Relaxed surfaces of AcGeRh2 (Cmcm)

Miller indices refer to the conventional cell with roughly a = 4.2 Å, b = 18.6 Å, c = 4.2 Å. A slab's termination, or an adsorbate's site, needn't be the most stable one. Unless it was free, the lattice is the bulk crystal's, which may come from another functional.

A (010) slab (2 Ac, 2 Ge and 4 Rh atoms), relaxed in r2SCAN:
8
Lattice="4.2112 0 0 0 4.2407 0 0 0 23.3549" pbc="T T F"
Rh 1.053 0 8.057
Ac 3.158 2.12 8.729
Ge 1.053 0 10.419
Rh 3.158 0 11.683
Rh 1.053 2.12 11.672
Ge 3.158 2.12 12.936
Ac 1.053 0 14.625
Rh 3.158 2.12 15.298

A (010) slab with H2O added as an adsorbate (8 Ac, 8 Ge, 2 H, 1 O and 16 Rh atoms), relaxed in r2SCAN with the first 20 atoms held:
35
Lattice="0 8.4814 0 -8.4223 -4.2407 0 0 0 23.3549" pbc="T T F"
Rh -7.37 0 6.807
Rh -3.158 0 6.807
Rh -7.37 4.241 6.807
Rh -3.158 4.241 6.807
Ac -5.264 -2.12 7.479
Ac -5.264 2.12 7.479
Ac -1.053 2.12 7.479
Ac -1.053 6.361 7.479
Ge -7.37 0 9.169
Ge -3.158 0 9.169
Ge -7.37 4.241 9.169
Ge -3.158 4.241 9.169
Rh -7.37 -2.12 10.422
Rh -5.264 0 10.433
Rh -1.053 0 10.433
Rh -7.37 2.12 10.422
Rh -3.158 2.12 10.422
Rh -5.264 4.241 10.433
Rh -1.053 4.241 10.433
Rh -3.158 6.361 10.422
Ge -5.258 -2.124 11.685
Ge -5.258 2.123 11.676
Ge -1.058 2.124 11.673
Ge -1.058 6.358 11.686
Ac -7.373 -0.008 13.386
Ac -3.157 -0.003 13.385
Ac -7.363 4.231 13.387
Ac -3.159 4.24 13.528
Rh -5.279 -2.109 14.046
Rh -5.298 2.085 14.036
Rh -1.008 2.077 14.033
Rh -1.035 6.371 14.046
H -2.298 3.246 16.239
O -3.082 3.825 16.223
H -3.83 3.218 16.347

A (010) slab with H2O added as an adsorbate (8 Ac, 8 Ge, 2 H, 1 O and 16 Rh atoms), relaxed in r2SCAN with the first 20 atoms held:
35
Lattice="0 8.4814 0 -8.4223 -4.2407 0 0 0 23.3549" pbc="T T F"
Rh -7.37 0 6.807
Rh -3.158 0 6.807
Rh -7.37 4.241 6.807
Rh -3.158 4.241 6.807
Ac -5.264 -2.12 7.479
Ac -5.264 2.12 7.479
Ac -1.053 2.12 7.479
Ac -1.053 6.361 7.479
Ge -7.37 0 9.169
Ge -3.158 0 9.169
Ge -7.37 4.241 9.169
Ge -3.158 4.241 9.169
Rh -7.37 -2.12 10.422
Rh -5.264 0 10.433
Rh -1.053 0 10.433
Rh -7.37 2.12 10.422
Rh -3.158 2.12 10.422
Rh -5.264 4.241 10.433
Rh -1.053 4.241 10.433
Rh -3.158 6.361 10.422
Ge -5.269 -2.118 11.685
Ge -5.27 2.115 11.72
Ge -1.047 2.122 11.687
Ge -1.049 6.361 11.686
Ac -3.157 0.005 13.334
Ac -7.371 4.239 13.334
Ac -3.147 4.246 13.297
Ac -7.357 0.016 13.392
Rh -5.258 -2.135 14.049
Rh -5.232 2.15 14.128
Rh -1.074 2.123 14.053
Rh -1.05 6.367 14.051
O -5.022 2.342 16.391
H -4.077 2.21 16.546
H -5.177 3.28 16.566

A (010) slab with NH3 added as an adsorbate (8 Ac, 8 Ge, 3 H, 1 N and 16 Rh atoms), relaxed in r2SCAN with the first 20 atoms held:
36
Lattice="0 8.4814 0 -8.4223 -4.2407 0 0 0 23.3549" pbc="T T F"
Rh -7.37 0 6.807
Rh -3.158 0 6.807
Rh -7.37 4.241 6.807
Rh -3.158 4.241 6.807
Ac -5.264 -2.12 7.479
Ac -5.264 2.12 7.479
Ac -1.053 2.12 7.479
Ac -1.053 6.361 7.479
Ge -7.37 0 9.169
Ge -3.158 0 9.169
Ge -7.37 4.241 9.169
Ge -3.158 4.241 9.169
Rh -7.37 -2.12 10.422
Rh -5.264 0 10.433
Rh -1.053 0 10.433
Rh -7.37 2.12 10.422
Rh -3.158 2.12 10.422
Rh -5.264 4.241 10.433
Rh -1.053 4.241 10.433
Rh -3.158 6.361 10.422
Ge -5.268 -2.12 11.688
Ge -5.261 2.121 11.687
Ge -1.052 2.12 11.684
Ge -1.052 6.36 11.719
Ac -7.377 0.016 13.346
Ac -3.159 -0.011 13.333
Ac -7.373 4.228 13.34
Ac -3.153 4.255 13.34
Rh -1.054 2.123 14.047
Rh -5.242 -2.119 14.053
Rh -5.289 2.121 14.052
Rh -1.069 6.383 14.163
N -1.126 6.472 16.341
H -2.018 6.143 16.696
H -1.004 7.428 16.661
H -0.397 5.909 16.764

A (010) slab with NH3 added as an adsorbate (8 Ac, 8 Ge, 3 H, 1 N and 16 Rh atoms), relaxed in r2SCAN with the first 20 atoms held:
36
Lattice="0 8.4814 0 -8.4223 -4.2407 0 0 0 23.3549" pbc="T T F"
Rh -7.37 0 6.807
Rh -3.158 0 6.807
Rh -7.37 4.241 6.807
Rh -3.158 4.241 6.807
Ac -5.264 -2.12 7.479
Ac -5.264 2.12 7.479
Ac -1.053 2.12 7.479
Ac -1.053 6.361 7.479
Ge -7.37 0 9.169
Ge -3.158 0 9.169
Ge -7.37 4.241 9.169
Ge -3.158 4.241 9.169
Rh -7.37 -2.12 10.422
Rh -5.264 0 10.433
Rh -1.053 0 10.433
Rh -7.37 2.12 10.422
Rh -3.158 2.12 10.422
Rh -5.264 4.241 10.433
Rh -1.053 4.241 10.433
Rh -3.158 6.361 10.422
Ge -5.257 -2.126 11.679
Ge -5.257 2.126 11.679
Ge -1.06 2.125 11.681
Ge -1.06 6.356 11.68
Ac -7.372 0 13.373
Ac -3.16 0 13.379
Ac -7.37 4.241 13.377
Ac -3.16 4.241 13.57
Rh -5.295 -2.093 14.038
Rh -5.296 2.093 14.038
Rh -1.027 2.095 14.04
Rh -1.027 6.386 14.04
N -3.17 4.239 16.356
H -3.643 3.413 16.711
H -2.23 4.248 16.738
H -3.66 5.054 16.712

A (131) slab (8 Ac, 8 Ge and 16 Rh atoms), relaxed in r2SCAN:
32
Lattice="5.9764 0 0 1.4628 10.2372 0 0 0 25.4191" pbc="T T F"
Ge 5.22 4.991 7.954
Rh 6.596 9.392 8.543
Ac 2.223 6.364 8.586
Ac 2.29 0.182 8.773
Rh 0.748 3.321 8.859
Rh 3.78 3.279 8.862
Rh 5.197 7.201 8.911
Ge 5.274 1.435 9.404
Ge 2.27 3.726 10.667
Rh 3.769 8.128 10.952
Ac 5.257 5.054 11.243
Rh 0.784 1.84 11.364
Rh 3.783 1.856 11.376
Ac 6.734 8.958 11.401
Rh 2.292 5.972 11.651
Ge 2.283 0.058 12.135
Ge 5.281 2.33 13.284
Rh 6.735 6.653 13.768
Rh 3.782 0.531 14.044
Ac 2.293 3.667 14.018
Rh 0.804 0.547 14.055
Ac 3.771 7.57 14.176
Rh 5.258 4.497 14.467
Ge 6.757 8.899 14.752
Ge 2.29 0.953 16.015
Rh 3.831 5.423 16.508
Ac 5.275 2.205 16.646
Rh 2.303 9.304 16.56
Rh 5.247 9.346 16.557
Ac 6.804 6.26 16.833
Rh 2.431 3.232 16.876
Ge 3.808 7.634 17.465

A (131) slab with H2O added as an adsorbate (16 Ac, 16 Ge, 2 H, 1 O and 32 Rh atoms), relaxed in r2SCAN with the first 32 atoms held:
67
Lattice="-4.5136 10.2372 0 -11.9528 0 0 0 0 25.4191" pbc="T T F"
Ge -12.71 4.991 6.704
Ge -6.733 4.991 6.704
Ac -9.73 6.364 7.336
Ac -3.753 6.364 7.336
Rh -11.333 9.392 7.293
Rh -5.357 9.392 7.293
Ac -9.663 0.182 7.523
Ac -3.687 0.182 7.523
Rh -11.205 3.321 7.609
Rh -8.173 3.279 7.612
Rh -5.229 3.321 7.609
Rh -2.197 3.279 7.612
Rh -12.733 7.201 7.661
Rh -6.756 7.201 7.661
Ge -6.678 1.435 8.154
Ge -0.702 1.435 8.154
Ge -9.683 3.726 9.417
Ge -3.706 3.726 9.417
Rh -14.16 8.128 9.702
Rh -8.183 8.128 9.702
Ac -12.673 5.054 9.993
Ac -6.696 5.054 9.993
Rh -11.169 1.84 10.114
Rh -5.193 1.84 10.114
Rh -8.17 1.856 10.126
Rh -2.194 1.856 10.126
Ac -11.195 8.958 10.151
Ac -5.219 8.958 10.151
Rh -9.661 5.972 10.401
Rh -3.685 5.972 10.401
Ge -9.67 0.058 10.885
Ge -3.693 0.058 10.885
Ge -12.645 2.322 12.031
Ge -6.672 2.33 12.043
Rh -5.221 6.639 12.518
Rh -11.195 6.659 12.512
Rh -11.147 0.541 12.809
Rh -8.17 0.529 12.79
Rh -5.168 0.549 12.805
Rh -2.186 0.517 12.79
Ac -9.665 3.661 12.765
Ac -3.672 3.661 12.765
Ac -14.16 7.567 12.923
Ac -8.183 7.58 12.911
Rh -12.669 4.497 13.202
Rh -6.683 4.503 13.236
Ge -11.174 8.904 13.498
Ge -5.191 8.88 13.508
Ge -9.648 0.949 14.764
Ge -3.677 0.943 14.761
Rh -14.073 5.441 15.248
Rh -8.215 5.451 15.21
Rh -15.63 9.312 15.313
Rh -12.673 9.347 15.313
Rh -9.663 9.319 15.313
Rh -6.698 9.338 15.309
Ac -12.642 2.193 15.397
Ac -6.655 2.24 15.438
Rh -9.548 3.224 15.631
Rh -3.447 3.21 15.617
Ac -5.147 6.217 15.626
Ac -11.146 6.265 15.578
Ge -14.136 7.647 16.221
Ge -8.162 7.646 16.203
H -7.352 4.667 17.127
O -6.47 4.288 17.453
H -6.511 4.243 18.416

A (131) slab with H2O added as an adsorbate (16 Ac, 16 Ge, 2 H, 1 O and 32 Rh atoms), relaxed in r2SCAN with the first 32 atoms held:
67
Lattice="-4.5136 10.2372 0 -11.9528 0 0 0 0 25.4191" pbc="T T F"
Ge -12.71 4.991 6.704
Ge -6.733 4.991 6.704
Ac -9.73 6.364 7.336
Ac -3.753 6.364 7.336
Rh -11.333 9.392 7.293
Rh -5.357 9.392 7.293
Ac -9.663 0.182 7.523
Ac -3.687 0.182 7.523
Rh -11.205 3.321 7.609
Rh -8.173 3.279 7.612
Rh -5.229 3.321 7.609
Rh -2.197 3.279 7.612
Rh -12.733 7.201 7.661
Rh -6.756 7.201 7.661
Ge -6.678 1.435 8.154
Ge -0.702 1.435 8.154
Ge -9.683 3.726 9.417
Ge -3.706 3.726 9.417
Rh -14.16 8.128 9.702
Rh -8.183 8.128 9.702
Ac -12.673 5.054 9.993
Ac -6.696 5.054 9.993
Rh -11.169 1.84 10.114
Rh -5.193 1.84 10.114
Rh -8.17 1.856 10.126
Rh -2.194 1.856 10.126
Ac -11.195 8.958 10.151
Ac -5.219 8.958 10.151
Rh -9.661 5.972 10.401
Rh -3.685 5.972 10.401
Ge -9.67 0.058 10.885
Ge -3.693 0.058 10.885
Ge -12.649 2.332 12.042
Ge -6.671 2.324 12.033
Rh -5.222 6.645 12.515
Rh -11.185 6.659 12.511
Rh -11.15 0.544 12.805
Rh -8.168 0.524 12.793
Rh -5.169 0.543 12.807
Rh -2.193 0.528 12.794
Ac -9.662 3.658 12.769
Ac -3.682 3.661 12.766
Ac -14.16 7.564 12.921
Ac -8.182 7.561 12.922
Rh -12.671 4.528 13.176
Rh -6.697 4.49 13.213
Ge -11.167 8.896 13.505
Ge -5.196 8.895 13.494
Ge -9.664 0.937 14.761
Ge -3.676 0.943 14.765
Rh -14.086 5.397 15.248
Rh -8.117 5.408 15.259
Rh -15.607 9.261 15.295
Rh -12.677 9.334 15.31
Rh -9.639 9.295 15.31
Rh -6.702 9.324 15.308
Ac -6.672 2.188 15.394
Ac -12.654 2.202 15.488
Rh -9.509 3.213 15.628
Rh -3.561 3.226 15.622
Ac -11.119 6.248 15.577
Ac -5.145 6.245 15.576
Ge -14.106 7.605 16.211
Ge -8.144 7.618 16.216
H -5.014 10.144 17.37
O -12.201 0.784 17.744
H -11.253 0.692 17.909

A (131) slab with NH3 added as an adsorbate (16 Ac, 16 Ge, 3 H, 1 N and 32 Rh atoms), relaxed in r2SCAN with the first 32 atoms held:
68
Lattice="-4.5136 10.2372 0 -11.9528 0 0 0 0 25.4191" pbc="T T F"
Ge -12.71 4.991 6.704
Ge -6.733 4.991 6.704
Ac -9.73 6.364 7.336
Ac -3.753 6.364 7.336
Rh -11.333 9.392 7.293
Rh -5.357 9.392 7.293
Ac -9.663 0.182 7.523
Ac -3.687 0.182 7.523
Rh -11.205 3.321 7.609
Rh -8.173 3.279 7.612
Rh -5.229 3.321 7.609
Rh -2.197 3.279 7.612
Rh -12.733 7.201 7.661
Rh -6.756 7.201 7.661
Ge -6.678 1.435 8.154
Ge -0.702 1.435 8.154
Ge -9.683 3.726 9.417
Ge -3.706 3.726 9.417
Rh -14.16 8.128 9.702
Rh -8.183 8.128 9.702
Ac -12.673 5.054 9.993
Ac -6.696 5.054 9.993
Rh -11.169 1.84 10.114
Rh -5.193 1.84 10.114
Rh -8.17 1.856 10.126
Rh -2.194 1.856 10.126
Ac -11.195 8.958 10.151
Ac -5.219 8.958 10.151
Rh -9.661 5.972 10.401
Rh -3.685 5.972 10.401
Ge -9.67 0.058 10.885
Ge -3.693 0.058 10.885
Ge -12.648 2.331 12.041
Ge -6.671 2.325 12.032
Rh -5.218 6.647 12.515
Rh -11.185 6.66 12.51
Rh -11.148 0.545 12.806
Rh -8.169 0.525 12.794
Rh -5.17 0.544 12.807
Rh -2.193 0.527 12.793
Ac -9.662 3.657 12.77
Ac -3.68 3.661 12.767
Ac -14.158 7.566 12.921
Ac -8.18 7.565 12.925
Rh -12.675 4.529 13.175
Rh -6.696 4.493 13.21
Ge -11.168 8.898 13.506
Ge -5.194 8.897 13.497
Ge -9.663 0.937 14.766
Ge -3.679 0.941 14.766
Rh -14.088 5.396 15.251
Rh -8.117 5.406 15.26
Rh -15.611 9.271 15.301
Rh -12.678 9.332 15.312
Rh -9.645 9.294 15.314
Rh -6.709 9.322 15.305
Ac -6.672 2.192 15.389
Ac -12.648 2.181 15.48
Rh -9.503 3.215 15.632
Rh -3.558 3.222 15.626
Ac -11.123 6.246 15.568
Ac -5.147 6.242 15.568
Ge -14.112 7.607 16.213
Ge -8.147 7.616 16.218
H -0.541 0.031 17.668
N -0.497 1.002 17.996
H -11.556 1.104 18.468
H -1.231 1.114 18.689
